Relaxed structures: Fm-3m RbF(100) on Fm-3m TbN(100)

4 cells of RbF(100) on 5 of TbN(100), with [01-1] along [01-3]; the film is strained by −1.7% and −1.7% in the plane and +0.9% along its normal. The learned potential PET-MAD placed the film on the substrate, for up to three pairs of terminations. DFT then relaxed up to 6 Å on each side of the interface, with the rest of the substrate held and the rest of the film rigid, and the same atoms of each slab alone.

The interface (28 F, 45 N, 28 Rb and 45 Tb atoms), relaxed in r2SCAN+rVV10:
146
Lattice="3.4758 6.9516 0 -6.9516 3.4758 0 0 0 53.76" pbc="T T F"
N -1.743 1.734 7.036
Tb -3.476 3.474 7.002
Tb 0 3.474 7.002
N -5.219 5.21 7.036
N -1.743 5.21 7.036
N 1.733 5.21 7.036
Tb -3.476 6.95 7.002
Tb 0 6.95 7.002
N -1.743 8.686 7.036
Tb -3.476 10.425 7.002
Tb -1.734 1.739 9.375
N -3.481 3.474 9.359
N -0.005 3.474 9.359
Tb -5.21 5.214 9.375
Tb -1.734 5.214 9.375
Tb 1.742 5.214 9.375
N -3.481 6.95 9.359
N -0.005 6.95 9.359
N 3.47 6.95 9.359
Tb -1.734 8.69 9.375
Tb 0 0 11.818
N -1.738 1.738 11.818
Tb -3.476 3.476 11.818
Tb 0 3.476 11.818
N -5.214 5.214 11.818
N -1.738 5.214 11.818
N 1.738 5.214 11.818
Tb -3.476 6.952 11.818
Tb 0 6.952 11.818
N -1.738 8.69 11.818
N 0 0 14.276
Tb -1.738 1.738 14.276
N -3.476 3.476 14.276
N 0 3.476 14.276
Tb -5.214 5.214 14.276
Tb -1.738 5.214 14.276
Tb 1.738 5.214 14.276
N -3.476 6.952 14.276
N 0 6.952 14.276
Tb -1.738 8.69 14.276
Tb 0 0 16.734
N -1.738 1.738 16.734
Tb -3.476 3.476 16.734
Tb 0 3.476 16.734
N -5.214 5.214 16.734
N -1.738 5.214 16.734
N 1.738 5.214 16.734
Tb -3.476 6.952 16.734
Tb 0 6.952 16.734
N -1.738 8.69 16.734
N 0 0 19.192
Tb -1.738 1.738 19.192
N -3.476 3.476 19.192
N 0 3.476 19.192
Tb -5.214 5.214 19.192
Tb -1.738 5.214 19.192
Tb 1.738 5.214 19.192
N -3.476 6.952 19.192
N 0 6.952 19.192
Tb -1.738 8.69 19.192
Tb 0 0 21.649
N -1.738 1.738 21.649
Tb -3.476 3.476 21.649
Tb 0 3.476 21.649
N -5.214 5.214 21.649
N -1.738 5.214 21.649
N 1.738 5.214 21.649
Tb -3.476 6.952 21.649
Tb 0 6.952 21.649
N -1.738 8.69 21.649
N 0 0 24.139
Tb -1.71 1.763 24.099
N -3.479 3.473 24.131
N 0.006 3.484 24.114
Tb -1.738 5.213 24.114
Tb 1.743 5.171 24.128
Tb -5.218 5.256 24.128
N -3.482 6.943 24.113
N 0.002 6.954 24.131
Tb -1.765 8.664 24.099
Tb -6.951 3.475 26.443
Tb -3.506 3.457 26.419
Tb 0.031 6.969 26.418
N -1.748 1.765 26.468
N -5.237 5.189 26.494
N -1.739 5.214 26.459
N 1.759 5.241 26.494
N -1.729 8.664 26.468
Tb -0.02 3.539 26.665
Tb -3.455 6.888 26.666
F 0.008 4.039 29.053
F -3.485 6.4 29.055
Rb -2.561 3.429 29.69
Rb -5.963 5.112 29.685
Rb 2.478 5.329 29.684
Rb -0.916 7.027 29.686
F -1.761 0.904 30.056
F -1.717 9.543 30.054
F -2.596 3.54 32.565
Rb -0.003 4.328 32.599
F -6.053 5.249 32.613
F 2.564 5.185 32.61
Rb -3.486 6.106 32.595
F -0.892 6.895 32.561
Rb -1.74 0.883 32.657
Rb -1.749 9.552 32.657
F -1.746 0.873 35.425
Rb 0.861 1.742 35.425
F -5.222 2.611 35.425
Rb -2.615 3.48 35.425
F -0.008 4.349 35.425
Rb 2.599 5.218 35.425
F -3.484 6.087 35.425
Rb -0.877 6.956 35.425
Rb -1.746 0.873 38.246
F 0.861 1.742 38.246
Rb -5.222 2.611 38.246
F -2.615 3.48 38.246
Rb -0.008 4.349 38.246
F 2.599 5.218 38.246
Rb -3.484 6.087 38.246
F -0.877 6.956 38.246
F -1.746 0.873 41.066
Rb 0.861 1.742 41.066
F -5.222 2.611 41.066
Rb -2.615 3.48 41.066
F -0.008 4.349 41.066
Rb 2.599 5.218 41.066
F -3.484 6.087 41.066
Rb -0.877 6.956 41.066
Rb -1.738 0.88 43.881
F 0.864 1.748 43.914
Rb -5.214 2.618 43.881
F -2.611 3.486 43.914
Rb 0 4.356 43.881
F 2.602 5.224 43.914
Rb -3.476 6.094 43.881
F -0.873 6.962 43.914
Rb 0.86 1.742 46.713
Rb -2.616 3.48 46.713
F -0.01 4.348 46.653
Rb 2.597 5.218 46.713
F -3.486 6.086 46.653
Rb -0.878 6.956 46.713
F 1.728 7.824 46.653
F -1.748 9.562 46.653

The strained slab of Fm-3m RbF(100) alone (28 F and 28 Rb atoms), relaxed in r2SCAN+rVV10:
56
Lattice="3.4758 6.9516 0 -6.9516 3.4758 0 0 0 30.24" pbc="T T F"
Rb 0.856 1.742 6.652
Rb -2.62 3.48 6.652
F -0.014 4.348 6.712
Rb 2.594 5.218 6.652
F -3.49 6.086 6.712
Rb -0.882 6.956 6.652
F 1.724 7.824 6.712
F -1.752 9.562 6.712
F 0.855 1.743 9.456
F -2.62 3.481 9.456
Rb -0.012 4.349 9.487
F 2.593 5.218 9.456
Rb -3.488 6.087 9.487
F -0.882 6.956 9.456
Rb 1.725 7.825 9.487
Rb -1.75 9.563 9.487
Rb 0.857 1.741 12.3
Rb -2.619 3.479 12.3
F -0.012 4.348 12.3
Rb 2.595 5.217 12.3
F -3.487 6.086 12.3
Rb -0.881 6.955 12.3
F 1.726 7.824 12.3
F -1.75 9.562 12.3
F 0.857 1.741 15.121
F -2.619 3.479 15.121
Rb -0.012 4.348 15.121
F 2.595 5.217 15.121
Rb -3.487 6.086 15.121
F -0.881 6.955 15.121
Rb 1.726 7.824 15.121
Rb -1.75 9.562 15.121
Rb 0.857 1.741 17.941
Rb -2.619 3.479 17.941
F -0.012 4.348 17.941
Rb 2.595 5.217 17.941
F -3.487 6.086 17.941
Rb -0.881 6.955 17.941
F 1.726 7.824 17.941
F -1.75 9.562 17.941
Rb -1.742 0.88 20.756
F 0.861 1.748 20.789
Rb -5.218 2.618 20.756
F -2.615 3.486 20.789
Rb -0.004 4.356 20.756
F 2.599 5.223 20.789
Rb -3.48 6.094 20.756
F -0.877 6.961 20.789
F -0.014 4.348 23.528
F -3.49 6.085 23.528
F 1.724 7.823 23.528
F -1.752 9.561 23.528
Rb 0.856 1.742 23.588
Rb -2.62 3.48 23.588
Rb 2.594 5.217 23.588
Rb -0.882 6.955 23.588
